Relaxed structures: P3221 SiO2(01-11) on P212121 ZnO2H2(001)

2 cells of SiO2(01-11) on 3 of ZnO2H2(001), with [2-1-10] along [010]; the film is strained by +4.5% and +3.8% in the plane and −1.2% along its normal. The learned potential PET-MAD placed the film on the substrate, for up to three pairs of terminations. DFT then relaxed up to 6 Å on each side of the interface, with the rest of the substrate held and the rest of the film rigid, and the same atoms of each slab alone.

The interface (60 H, 132 O, 36 Si and 30 Zn atoms), relaxed in r2SCAN+rVV10:
258
Lattice="0 5.0583 0 -14.296 0 0 0 0 53.76" pbc="T T F"
O -10.182 2.112 6.986
O -5.417 2.112 6.986
O -0.651 2.112 6.986
H -14.039 2.001 7.307
H -9.274 2.001 7.307
H -4.508 2.001 7.307
H -10.668 3.343 7.668
H -5.903 3.343 7.668
H -1.137 3.343 7.668
Zn -11.169 0.792 7.792
Zn -6.404 0.792 7.792
Zn -1.639 0.792 7.792
O -11.047 4.066 8.306
O -6.281 4.066 8.306
O -1.516 4.066 8.306
O -12.685 1.563 8.713
O -7.92 1.563 8.713
O -3.155 1.563 8.713
H -13.114 0.875 9.273
H -8.348 0.875 9.273
H -3.583 0.875 9.273
H -9.708 4.262 9.303
H -4.942 4.262 9.303
H -0.177 4.262 9.303
Zn -12.271 3.237 9.596
Zn -7.505 3.237 9.596
Zn -2.74 3.237 9.596
O -13.756 4.454 9.96
O -8.991 4.454 9.96
O -4.226 4.454 9.96
O -11.376 3.112 11.333
O -6.611 3.112 11.333
O -1.846 3.112 11.333
Zn -9.874 4.324 11.696
Zn -5.109 4.324 11.696
Zn -0.344 4.324 11.696
H -10.743 1.645 11.922
H -5.978 1.645 11.922
H -1.213 1.645 11.922
H -12.092 3.228 12.011
H -7.327 3.228 12.011
H -2.562 3.228 12.011
O -10.393 0.943 12.524
O -5.628 0.943 12.524
O -0.863 0.943 12.524
O -13.433 3.472 12.994
O -8.668 3.472 12.994
O -3.903 3.472 12.994
H -11.734 0.699 13.507
H -6.969 0.699 13.507
H -2.203 0.699 13.507
H -13.081 4.183 13.592
H -8.315 4.183 13.592
H -3.55 4.183 13.592
Zn -13.952 1.797 13.823
Zn -9.187 1.797 13.823
Zn -4.421 1.797 13.823
O -12.457 0.576 14.18
O -7.691 0.576 14.18
O -2.926 0.576 14.18
O -10.074 1.953 15.558
O -5.309 1.953 15.558
O -0.543 1.953 15.558
Zn -11.569 0.732 15.915
Zn -6.804 0.732 15.915
Zn -2.039 0.732 15.915
H -10.698 3.404 16.147
H -5.933 3.404 16.147
H -1.167 3.404 16.147
H -14.117 1.83 16.232
H -9.351 1.83 16.232
H -4.586 1.83 16.232
O -11.051 4.115 16.744
O -6.285 4.115 16.744
O -1.52 4.115 16.744
O -12.776 1.586 17.214
O -8.011 1.586 17.214
O -3.245 1.586 17.214
H -9.71 4.359 17.727
H -4.945 4.359 17.727
H -0.179 4.359 17.727
H -13.128 0.875 17.812
H -8.363 0.875 17.812
H -3.598 0.875 17.812
Zn -12.257 3.261 18.043
Zn -7.492 3.261 18.043
Zn -2.727 3.261 18.043
O -13.752 4.482 18.401
O -8.987 4.482 18.401
O -4.222 4.482 18.401
O -11.37 3.106 19.778
O -6.605 3.106 19.778
O -1.839 3.106 19.778
Zn -9.875 4.326 20.136
Zn -5.109 4.326 20.136
Zn -0.344 4.326 20.136
H -10.746 1.654 20.367
H -5.981 1.654 20.367
H -1.215 1.654 20.367
H -12.092 3.228 20.452
H -7.327 3.228 20.452
H -2.562 3.228 20.452
O -10.393 0.943 20.965
O -5.628 0.943 20.965
O -0.863 0.943 20.965
O -13.433 3.472 21.434
O -8.668 3.472 21.434
O -3.903 3.472 21.434
H -7.041 0.732 21.909
H -2.179 0.726 21.995
H -8.335 4.206 22.014
H -11.764 0.679 22.111
H -13.116 4.152 22.071
H -3.559 4.155 22.052
Zn -4.412 1.775 22.214
Zn -13.954 1.8 22.295
Zn -9.252 1.834 22.288
O -7.764 0.582 22.568
O -2.888 0.66 22.682
O -12.471 0.574 22.793
O -5.419 1.856 23.862
O -0.465 2.288 24.02
O -10.121 1.938 24.056
Zn -6.822 0.578 24.262
Zn -2.094 1.281 24.366
H -5.947 3.332 24.371
Zn -11.532 0.662 24.521
H -4.697 1.942 24.547
H -9.37 1.754 24.682
H -14.128 2.037 24.72
H -10.656 3.395 24.895
H -1.183 4.033 24.906
O -6.251 3.995 25.04
O -3.419 2.24 25.435
O -1.685 4.711 25.388
O -10.958 4.095 25.528
O -8.052 1.413 25.572
O -12.676 1.568 25.869
Zn -3.371 3.955 26.115
H -3.716 1.508 26.155
H -8.183 0.763 26.278
Zn -6.997 2.861 26.355
H -13.063 0.953 26.52
H -1.2 0.71 26.643
H -9.375 4.083 26.629
Zn -12.332 3.248 26.659
O -4.048 0.405 26.891
O -8.528 4.129 27.14
H -4.941 0.499 27.248
O -1.129 1.471 27.265
O -6.215 1.928 27.788
O -13.148 4.4 27.811
Si -1.427 1.067 28.805
Si -8.659 4.075 28.808
O -2.135 4.664 28.863
O -11.708 1.164 29
Si -5.932 2.696 29.15
O -9.817 2.975 29.057
O -4.559 3.574 29.088
Si -12.959 0.109 29.195
O -9.154 0.454 29.318
O -7.214 3.721 29.405
O -2.36 2.161 29.544
O -14.29 0.965 29.583
Si -10.294 1.549 29.662
Si -3.047 3.617 29.677
O -5.795 1.697 30.417
O -12.628 4.194 30.459
O -3.137 4.066 31.223
O -10.459 1.662 31.251
Si -5.837 1.371 31.992
Si -12.935 3.968 32.036
O -6.862 0.144 32.208
O -14.037 2.796 32.233
O -1.717 0.999 32.263
O -8.88 3.526 32.252
Si -3.019 0.05 32.442
O -4.362 0.965 32.541
Si -10.214 2.639 32.509
O -13.486 0.266 32.715
O -11.524 3.562 32.745
O -6.393 2.668 32.792
Si -0.296 1.433 32.906
Si -7.445 3.89 32.926
O -9.972 1.664 33.762
O -2.824 4.193 33.762
O -0.551 1.666 34.494
O -7.699 4.195 34.494
Si -10.227 1.476 35.347
Si -3.079 4.005 35.347
O -6.152 1.015 35.533
O -13.299 3.545 35.533
O -11.387 0.363 35.571
O -4.239 2.892 35.571
Si -7.48 0.099 35.769
Si -0.332 2.628 35.769
O -3.579 0.36 35.958
O -8.815 1.006 36.009
O -10.727 2.89 35.958
O -1.667 3.535 36.009
Si -4.734 1.478 36.188
Si -11.882 4.008 36.188
O -0.102 1.664 37.042
O -7.25 4.193 37.042
O -4.977 1.666 37.774
O -12.125 4.195 37.774
Si -0.357 1.476 38.627
Si -7.505 4.005 38.627
O -10.578 1.015 38.813
O -3.43 3.545 38.813
O -1.518 0.363 38.851
O -8.666 2.892 38.851
Si -11.906 0.099 39.049
Si -4.758 2.628 39.049
O -8.005 0.36 39.238
O -0.857 2.89 39.238
O -13.241 1.006 39.289
O -6.093 3.535 39.289
Si -9.161 1.478 39.468
Si -2.013 4.008 39.468
O -4.529 1.664 40.322
O -11.677 4.193 40.322
O -9.403 1.666 41.054
O -2.255 4.195 41.054
O -0.753 1.115 41.944
Si -4.835 1.401 41.884
O -7.901 3.644 41.944
Si -11.983 3.93 41.884
O -5.829 0.166 41.983
O -12.976 2.695 41.983
Si -1.94 0.086 42.297
Si -9.088 2.615 42.297
O -12.553 0.212 42.534
O -5.405 2.742 42.534
Si -13.636 1.419 42.729
Si -6.488 3.948 42.729
O -3.389 0.942 42.801
O -10.537 3.471 42.801
O -8.632 1.633 43.454
O -1.484 4.163 43.454
O -13.967 1.666 44.253
O -6.819 4.195 44.253
Si -3.628 1.22 44.74
Si -10.776 3.749 44.74
O -5.194 1.072 44.827
O -12.342 3.601 44.827
O -10.16 0.134 44.922
O -3.012 2.664 44.922
Si -9.04 1.31 45
Si -1.892 3.839 45
O -2.7 0.124 45.429
O -9.848 2.653 45.429
Si -6.351 0.053 45.578
Si -13.499 2.582 45.578
O -7.721 0.972 45.809
O -0.573 3.501 45.809
O -12.922 1.808 46.768
O -5.774 4.338 46.768

The strained slab of P3221 SiO2(01-11) alone (72 O and 36 Si atoms), relaxed in r2SCAN+rVV10:
108
Lattice="0 5.0583 0 -14.296 0 0 0 0 32" pbc="T T F"
O -6.496 2.076 6.629
O -14.251 0.658 6.891
O -11.723 1.148 7.731
O -2.39 0.311 7.84
Si -1.168 1.351 7.845
O -1.834 2.817 7.778
O -4.433 3.584 7.763
Si -5.839 2.698 7.85
O -9.403 2.538 8.052
Si -13.194 0.581 8.158
Si -2.962 3.909 8.276
Si -10.302 1.28 8.487
O -9.367 5.037 8.471
Si -8.544 3.706 8.717
O -6.984 3.728 8.691
O -0.005 1.421 9.067
O -5.512 1.677 9.138
O -12.856 4.319 9.085
O -3.008 4.035 9.906
O -10.678 1.563 10.033
Si -5.751 1.393 10.667
O -8.82 3.449 10.674
Si -12.96 4.114 10.714
O -6.924 0.268 10.937
O -1.735 1.074 10.97
Si -2.985 0.045 11.113
O -14.044 3.002 11.105
Si -10.282 2.617 11.16
O -4.365 0.883 11.323
O -11.459 3.705 11.297
O -13.382 0.444 11.412
O -6.327 2.717 11.46
Si -0.289 1.537 11.554
Si -7.354 3.931 11.586
O -9.971 1.671 12.422
O -2.823 4.2 12.422
O -0.549 1.673 13.154
O -7.697 4.202 13.154
Si -10.226 1.482 14.007
Si -3.078 4.011 14.007
O -11.386 0.369 14.231
O -6.15 1.022 14.193
O -4.238 2.899 14.231
O -13.298 3.551 14.193
Si -7.478 0.105 14.429
Si -0.331 2.635 14.429
O -3.577 0.367 14.618
O -10.725 2.896 14.618
O -8.813 1.013 14.669
O -1.665 3.542 14.669
Si -4.733 1.485 14.848
Si -11.881 4.014 14.848
O -0.101 1.671 15.702
O -7.249 4.2 15.702
O -4.976 1.673 16.434
O -12.124 4.202 16.434
Si -0.356 1.482 17.288
Si -7.504 4.011 17.288
O -1.516 0.369 17.511
O -10.576 1.022 17.474
O -8.664 2.899 17.511
O -3.428 3.551 17.474
Si -11.905 0.105 17.709
Si -4.757 2.635 17.709
O -8.004 0.367 17.899
O -13.24 1.013 17.949
O -0.856 2.896 17.899
O -6.092 3.542 17.949
Si -9.159 1.485 18.128
Si -2.011 4.014 18.128
O -4.527 1.671 18.983
O -11.675 4.2 18.983
O -9.402 1.673 19.714
O -2.254 4.202 19.714
Si -4.834 1.408 20.544
Si -11.982 3.937 20.544
O -5.827 0.173 20.643
O -0.752 1.122 20.605
O -12.975 2.702 20.643
O -7.9 3.651 20.605
Si -1.939 0.093 20.957
Si -9.086 2.622 20.957
O -12.552 0.219 21.194
O -5.404 2.748 21.194
Si -13.634 1.426 21.389
Si -6.487 3.955 21.389
O -3.388 0.949 21.462
O -10.536 3.478 21.462
O -8.63 1.64 22.114
O -1.482 4.169 22.114
O -13.966 1.673 22.914
O -6.818 4.202 22.914
Si -3.626 1.227 23.4
Si -10.774 3.756 23.4
O -5.192 1.079 23.487
O -12.341 3.608 23.487
O -10.158 0.141 23.582
O -3.01 2.67 23.582
Si -9.038 1.317 23.66
Si -1.89 3.846 23.66
O -2.698 0.131 24.089
O -9.846 2.66 24.089
Si -6.349 0.06 24.238
Si -13.497 2.589 24.238
O -7.72 0.979 24.469
O -0.572 3.508 24.469
O -12.921 1.815 25.428
O -5.773 4.344 25.428
